Relaxed surfaces of VSiGe (P3212)

Miller indices refer to the conventional cell with roughly a = 4.7 Å, c = 6.5 Å. A slab's termination, or an adsorbate's site, needn't be the most stable one. Unless it was free, the lattice is the bulk crystal's, which may come from another functional.

A (11-21) slab (12 Ge, 12 Si and 12 V atoms), relaxed in RPBE:
36
Lattice="8.0656 0 0 -3.9173 7.0505 0 0 0 21.9919" pbc="T T F"
Ge -1.336 4.68 7.148
Ge -0.14 1.894 7.409
Si 5.409 2.289 7.483
Si 2.546 6.259 7.635
V 0.085 7.048 7.6
Ge 2.91 2.33 7.713
V 1.109 4.184 7.796
Si -2.34 6.897 7.985
V 4.346 4.562 8.14
Ge 5.479 0.784 9.53
V -1.281 3.116 9.562
Si 0.031 5.43 9.579
Si 1.186 2.458 9.723
V 7.928 0.155 9.756
Ge 2.527 4.835 9.939
V 2.964 0.63 10.13
Si 4.25 2.966 10.174
Ge -2.404 5.324 10.278
Ge 0.138 3.829 11.714
Si 6.828 1.45 11.818
V 1.493 6.242 11.862
Ge 1.232 0.85 12.053
V 2.585 3.299 12.236
Si 3.955 5.575 12.269
V 5.727 3.738 12.43
Si -0.952 6.009 12.413
Ge 4.323 1.465 12.462
V 0.111 2.308 13.851
Si 1.481 4.648 14.006
V -2.565 6.346 14.196
Ge 3.005 7.019 14.279
Si 2.468 1.56 14.357
V 0.435 6.841 14.392
Si 5.673 2.134 14.509
Ge 4.106 4.142 14.583
Ge -0.944 4.45 14.844

A (11-21) slab with H added as an adsorbate (12 Ge, 1 H, 12 Si and 12 V atoms), relaxed in RPBE with the first 18 atoms held:
37
Lattice="8.0656 0 0 -3.9173 7.0505 0 0 0 21.9919" pbc="T T F"
Ge -1.336 4.68 5.898
Ge -0.14 1.894 6.159
Si 5.409 2.289 6.233
V 0.085 7.048 6.35
Si 2.546 6.259 6.385
Ge 2.91 2.33 6.463
V 1.109 4.184 6.546
Si -2.34 6.897 6.735
V 4.346 4.562 6.89
Ge 5.479 0.784 8.28
V -1.281 3.116 8.312
Si 0.031 5.43 8.329
V 7.928 0.155 8.506
Si 1.186 2.458 8.473
Ge 2.527 4.835 8.689
V 2.964 0.63 8.88
Si 4.25 2.966 8.924
Ge -2.404 5.324 9.028
Ge 0.119 3.824 10.435
Si 6.823 1.462 10.548
V 1.513 6.221 10.629
Ge 1.238 0.865 10.803
V 2.589 3.302 10.987
Si 3.966 5.576 10.995
Ge 4.326 1.45 11.227
V 5.714 3.735 11.188
Si -0.952 6.014 11.188
V 0.102 2.336 12.592
Si 1.35 4.598 12.699
Ge 6.933 0.066 12.92
V -2.601 6.364 12.945
Si 2.451 1.564 13.124
V 0.428 6.836 13.204
Si 5.636 2.165 13.303
Ge 4.06 4.156 13.302
Ge -1.045 4.443 13.607
H 1.531 5.652 14.046

A (11-21) slab with H added as an adsorbate (12 Ge, 1 H, 12 Si and 12 V atoms), relaxed in RPBE with the first 18 atoms held:
37
Lattice="8.0656 0 0 -3.9173 7.0505 0 0 0 21.9919" pbc="T T F"
Ge -1.336 4.68 5.898
Ge -0.14 1.894 6.159
Si 5.409 2.289 6.233
V 0.085 7.048 6.35
Si 2.546 6.259 6.385
Ge 2.91 2.33 6.463
V 1.109 4.184 6.546
Si -2.34 6.897 6.735
V 4.346 4.562 6.89
Ge 5.479 0.784 8.28
V -1.281 3.116 8.312
Si 0.031 5.43 8.329
V 7.928 0.155 8.506
Si 1.186 2.458 8.473
Ge 2.527 4.835 8.689
V 2.964 0.63 8.88
Si 4.25 2.966 8.924
Ge -2.404 5.324 9.028
Ge 0.131 3.837 10.458
V 1.499 6.245 10.543
Si 6.82 1.454 10.564
Ge 1.231 0.852 10.806
V 2.576 3.298 11
Si 3.947 5.588 11.008
Ge 4.322 1.443 11.233
V 5.722 3.74 11.179
Si -0.933 6.011 11.197
V 0.088 2.325 12.597
Si 1.444 4.702 12.716
V -2.586 6.361 12.949
Ge 2.971 7.036 12.993
Si 2.451 1.586 13.111
Si 5.654 2.15 13.28
Ge 4.072 4.148 13.3
V 0.418 6.876 13.311
Ge -0.974 4.451 13.613
H 1.078 6.71 14.847

A (11-21) slab with S added as an adsorbate (12 Ge, 1 S, 12 Si and 12 V atoms), relaxed in RPBE with the first 18 atoms held:
37
Lattice="8.0656 0 0 -3.9173 7.0505 0 0 0 21.9919" pbc="T T F"
Ge -1.336 4.68 5.898
Ge -0.14 1.894 6.159
Si 5.409 2.289 6.233
V 0.085 7.048 6.35
Si 2.546 6.259 6.385
Ge 2.91 2.33 6.463
V 1.109 4.184 6.546
Si -2.34 6.897 6.735
V 4.346 4.562 6.89
Ge 5.479 0.784 8.28
V -1.281 3.116 8.312
Si 0.031 5.43 8.329
V 7.928 0.155 8.506
Si 1.186 2.458 8.473
Ge 2.527 4.835 8.689
V 2.964 0.63 8.88
Si 4.25 2.966 8.924
Ge -2.404 5.324 9.028
Si 6.852 1.455 10.546
Ge 0.138 3.827 10.463
V 1.493 6.217 10.599
Ge 1.248 0.865 10.845
V 2.587 3.284 11.043
Si 3.964 5.548 11.018
Ge 4.381 1.44 11.123
V 5.723 3.714 11.167
Si -0.978 5.994 11.175
V 0.072 2.299 12.662
Si 1.434 4.653 12.74
Ge 2.938 6.965 12.93
V -2.588 6.429 13.004
Si 2.714 1.67 13.121
V 0.428 6.839 13.114
Si 5.662 2.12 13.252
Ge 4.126 4.144 13.361
Ge -0.98 4.494 13.583
S 1.149 1.354 14.595

A (11-21) slab with S added as an adsorbate (12 Ge, 1 S, 12 Si and 12 V atoms), relaxed in RPBE with the first 18 atoms held:
37
Lattice="8.0656 0 0 -3.9173 7.0505 0 0 0 21.9919" pbc="T T F"
Ge -1.336 4.68 5.898
Ge -0.14 1.894 6.159
Si 5.409 2.289 6.233
V 0.085 7.048 6.35
Si 2.546 6.259 6.385
Ge 2.91 2.33 6.463
V 1.109 4.184 6.546
Si -2.34 6.897 6.735
V 4.346 4.562 6.89
Ge 5.479 0.784 8.28
V -1.281 3.116 8.312
Si 0.031 5.43 8.329
V 7.928 0.155 8.506
Si 1.186 2.458 8.473
Ge 2.527 4.835 8.689
V 2.964 0.63 8.88
Si 4.25 2.966 8.924
Ge -2.404 5.324 9.028
Ge 0.124 3.825 10.449
Si 6.81 1.445 10.557
V 1.503 6.228 10.578
Ge 1.241 0.842 10.841
V 2.603 3.323 10.933
Si 3.953 5.578 11.005
V 5.693 3.729 11.156
Si -0.936 6.004 11.219
Ge 4.286 1.429 11.251
V 0.082 2.316 12.576
Si 1.434 4.649 12.721
V -2.542 6.312 13.021
Ge 3.011 6.999 12.995
Si 5.69 2.128 13.241
V 0.439 6.843 13.241
Si 2.367 1.908 13.255
Ge 4.073 4.08 13.35
Ge -1.016 4.346 13.588
S 2.72 0.384 14.798

A (11-21) slab with S added as an adsorbate (12 Ge, 1 S, 12 Si and 12 V atoms), relaxed in RPBE with the first 18 atoms held:
37
Lattice="8.0656 0 0 -3.9173 7.0505 0 0 0 21.9919" pbc="T T F"
Ge -1.336 4.68 5.898
Ge -0.14 1.894 6.159
Si 5.409 2.289 6.233
V 0.085 7.048 6.35
Si 2.546 6.259 6.385
Ge 2.91 2.33 6.463
V 1.109 4.184 6.546
Si -2.34 6.897 6.735
V 4.346 4.562 6.89
Ge 5.479 0.784 8.28
V -1.281 3.116 8.312
Si 0.031 5.43 8.329
V 7.928 0.155 8.506
Si 1.186 2.458 8.473
Ge 2.527 4.835 8.689
V 2.964 0.63 8.88
Si 4.25 2.966 8.924
Ge -2.404 5.324 9.028
Ge 0.132 3.831 10.459
Si 6.821 1.467 10.557
V 1.487 6.242 10.578
Ge 1.232 0.867 10.796
Si 3.963 5.655 10.942
V 2.593 3.313 10.993
Ge 4.313 1.444 11.227
V 5.705 3.744 11.198
Si -0.954 6.005 11.175
V 0.132 2.32 12.606
Si 1.438 4.673 12.721
V -2.591 6.37 12.936
Ge 2.989 7.023 13.049
Si 2.45 1.559 13.165
Si 5.771 2.162 13.22
Ge 4.04 4.258 13.162
V 0.429 6.866 13.178
Ge -0.933 4.492 13.624
S 4.192 1.679 14.756

A (11-21) slab with S added as an adsorbate (12 Ge, 1 S, 12 Si and 12 V atoms), relaxed in RPBE with the first 18 atoms held:
37
Lattice="8.0656 0 0 -3.9173 7.0505 0 0 0 21.9919" pbc="T T F"
Ge -1.336 4.68 5.898
Ge -0.14 1.894 6.159
Si 5.409 2.289 6.233
V 0.085 7.048 6.35
Si 2.546 6.259 6.385
Ge 2.91 2.33 6.463
V 1.109 4.184 6.546
Si -2.34 6.897 6.735
V 4.346 4.562 6.89
Ge 5.479 0.784 8.28
V -1.281 3.116 8.312
Si 0.031 5.43 8.329
V 7.928 0.155 8.506
Si 1.186 2.458 8.473
Ge 2.527 4.835 8.689
V 2.964 0.63 8.88
Si 4.25 2.966 8.924
Ge -2.404 5.324 9.028
Ge 0.127 3.839 10.457
V 1.512 6.243 10.537
Si 6.816 1.456 10.569
Ge 1.235 0.844 10.819
V 2.587 3.294 10.96
Si 3.943 5.578 11.015
Ge 4.311 1.433 11.239
V 5.706 3.742 11.156
Si -0.919 6.014 11.235
V 0.097 2.336 12.602
Si 1.408 4.67 12.7
V -2.606 6.331 12.95
Ge 2.988 7.035 12.976
Si 2.447 1.615 13.102
Si 5.668 2.175 13.245
Ge 4.039 4.103 13.329
V 0.436 6.891 13.469
Ge -1.051 4.418 13.636
S 0.458 6.812 15.542
